Relaxed surfaces of Cu2CdSnTe4 (I-42m)

Miller indices refer to the conventional cell with roughly a = 6.3 Å, c = 12.5 Å. A slab's termination, or an adsorbate's site, needn't be the most stable one. Unless it was free, the lattice is the bulk crystal's, which may come from another functional.

A (001) slab with C added as an adsorbate (CCd2Cu4Sn2Te8), relaxed in RPBE with the first 11 atoms held:
17
Lattice="6.4054 0 0 0 6.4054 0 0 0 27.0419" pbc="T T F"
Cu 0 3.203 7.194
Te 1.786 1.523 7.307
Te 4.62 4.882 7.307
Cd 0 0 9.051
Sn 3.203 3.203 9.138
Te 4.806 1.614 10.905
Te 1.599 4.791 10.905
Cu 3.203 0 12.254
Cu 0 3.203 12.288
Te 1.603 1.589 13.637
Te 4.802 4.817 13.637
Sn 6.38 6.369 15.439
Cd 3.246 3.162 15.503
Te 5.122 1.696 17.317
C 2.959 4.537 17.262
Cu 4.13 5.854 17.808
Te 1.171 5.223 17.904
